Relaxed point defects in ZrMnGe (P4/nmm)

Each is one defect in a periodic cell, named by the atoms that it adds and removes. Nearby atoms may have rearranged, and its site needn't be the most stable one. Unless it was free, the lattice is the bulk crystal's, which may come from another functional.

One Zr vacancy (Ge16Mn16Zr15, net moment 55.7 μB), relaxed in r2SCAN:
47
Lattice="0 7.7231 -7.0226 7.7231 0 -7.0226 0 -7.7231 -7.0226" pbc="T T T"
Zr 6.746 -0.977 -18.633
Zr 4.821 0.965 -16.47
Ge 6.786 -0.937 -15.836
Ge 6.786 2.868 -15.836
Mn 6.749 0.965 -14.063
Mn 6.762 -6.758 -14.033
Mn 6.76 -2.887 -14.046
Mn 0.965 -0.961 -14.033
Mn 4.836 -0.963 -14.046
Mn 2.892 0.965 -14.033
Mn 4.836 2.894 -14.046
Mn 6.76 4.818 -14.046
Ge 4.827 -2.896 -12.261
Ge 4.827 4.827 -12.261
Ge 4.835 -6.758 -12.247
Ge 0.965 -2.888 -12.247
Ge 0.965 0.965 -12.215
Ge 4.819 0.965 -12.247
Zr 2.89 -4.833 -11.614
Zr 6.746 -4.815 -11.61
Zr 2.908 -0.977 -11.61
Zr 6.763 -0.96 -11.614
Zr 2.908 2.908 -11.61
Zr 6.763 2.89 -11.614
Zr 0.965 -2.902 -9.448
Zr 4.827 -2.896 -9.433
Zr 4.832 0.965 -9.448
Zr 0.965 4.832 -9.448
Zr 4.827 4.827 -9.433
Ge 2.899 -4.825 -8.8
Ge 6.755 -0.968 -8.8
Ge 2.868 -0.937 -8.813
Ge 2.868 2.868 -8.813
Ge 6.755 2.899 -8.8
Ge 2.899 6.755 -8.8
Mn 0.965 -4.831 -7.011
Mn 2.894 -2.887 -7.024
Mn 0.965 -0.974 -7.04
Mn 4.818 -0.963 -7.024
Mn 2.905 0.965 -7.04
Mn 0.965 2.905 -7.04
Mn 4.818 2.894 -7.024
Mn 2.894 4.818 -7.024
Ge 0.965 0.965 -5.279
Ge 0.965 -2.904 -5.224
Zr 2.89 -0.96 -4.591
Zr 0.965 0.965 -2.434

One Mn vacancy (Ge16Mn15Zr16, net moment 51.6 μB), relaxed in r2SCAN:
47
Lattice="0 7.7231 -7.0226 7.7231 0 -7.0226 0 -7.7231 -7.0226" pbc="T T T"
Zr 6.76 -0.956 -18.632
Zr 4.816 0.965 -16.48
Ge 6.748 -0.969 -15.815
Ge 6.748 2.9 -15.815
Mn 6.765 -6.758 -14.048
Mn 2.896 -2.888 -14.042
Mn 6.758 -2.896 -14.045
Mn 1.022 -0.909 -14.045
Mn 4.77 -0.909 -14.045
Mn 6.75 0.965 -14.048
Mn 4.77 2.84 -14.045
Mn 6.758 4.827 -14.045
Ge 4.825 -6.758 -12.269
Ge 0.961 -2.886 -12.275
Ge 4.831 -2.886 -12.275
Ge 0.979 0.965 -12.265
Ge 4.813 0.965 -12.265
Ge 4.831 4.817 -12.275
Zr 2.896 -4.809 -11.625
Zr 6.76 -4.837 -11.609
Zr 2.896 -0.955 -11.61
Zr 6.755 -0.956 -11.609
Zr 2.896 2.885 -11.61
Zr 6.755 2.886 -11.609
Zr 0.975 -2.899 -9.458
Zr 4.817 -2.899 -9.458
Zr 0.975 4.83 -9.458
Zr 4.817 4.83 -9.458
Zr 0.948 0.965 -9.443
Zr 4.845 0.965 -9.443
Ge 2.896 -4.841 -8.803
Ge 2.896 -0.964 -8.799
Ge 6.768 -0.969 -8.793
Ge 2.896 2.894 -8.799
Ge 6.768 2.9 -8.793
Ge 2.896 6.772 -8.803
Mn 1.022 -4.884 -7.023
Mn 2.896 -2.904 -7.02
Mn 0.965 -0.966 -7.023
Mn 4.828 -0.966 -7.023
Mn 2.896 0.965 -7.023
Mn 0.965 2.897 -7.023
Mn 4.828 2.897 -7.023
Ge 0.961 -2.906 -5.252
Ge 0.967 0.965 -5.246
Zr 2.896 -0.983 -4.602
Zr 0.976 0.965 -2.435

One Ge vacancy (Ge15Mn16Zr16, net moment 55.6 μB), relaxed in r2SCAN:
47
Lattice="0 7.7231 -7.0226 7.7231 0 -7.0226 0 -7.7231 -7.0226" pbc="T T T"
Zr 6.748 -0.975 -18.66
Zr 4.836 0.965 -16.499
Ge 6.76 -0.963 -15.836
Ge 6.76 2.894 -15.836
Mn 6.759 -2.902 -14.058
Mn 4.821 -0.964 -14.058
Mn 6.761 0.965 -14.063
Mn 4.821 2.895 -14.058
Mn 6.759 4.833 -14.058
Mn 6.797 -6.758 -14.006
Mn 0.965 -0.926 -14.006
Mn 2.857 0.965 -14.006
Ge 4.837 -6.758 -12.275
Ge 0.965 -2.886 -12.275
Ge 4.827 -2.896 -12.281
Ge 4.817 0.965 -12.275
Ge 4.827 4.827 -12.281
Zr 2.894 -4.829 -11.631
Zr 6.748 -4.817 -11.638
Zr 2.906 -0.975 -11.638
Zr 6.76 -0.963 -11.631
Zr 2.906 2.906 -11.638
Zr 6.76 2.894 -11.631
Zr 0.965 -2.887 -9.477
Zr 4.827 -2.896 -9.478
Zr 0.965 0.965 -9.516
Zr 4.818 0.965 -9.477
Zr 0.965 4.818 -9.477
Zr 4.827 4.827 -9.478
Ge 2.897 -4.827 -8.818
Ge 2.894 -0.963 -8.814
Ge 6.757 -0.966 -8.818
Ge 2.894 2.894 -8.814
Ge 6.757 2.897 -8.818
Ge 2.897 6.757 -8.818
Mn 0.965 -4.866 -6.983
Mn 2.895 -2.902 -7.036
Mn 0.965 -0.962 -7.04
Mn 4.833 -0.964 -7.036
Mn 2.893 0.965 -7.04
Mn 0.965 2.893 -7.04
Mn 4.833 2.895 -7.036
Mn 2.895 4.833 -7.036
Ge 0.965 -2.906 -5.253
Ge 0.965 0.965 -5.251
Zr 2.894 -0.963 -4.608
Zr 0.965 0.965 -2.425
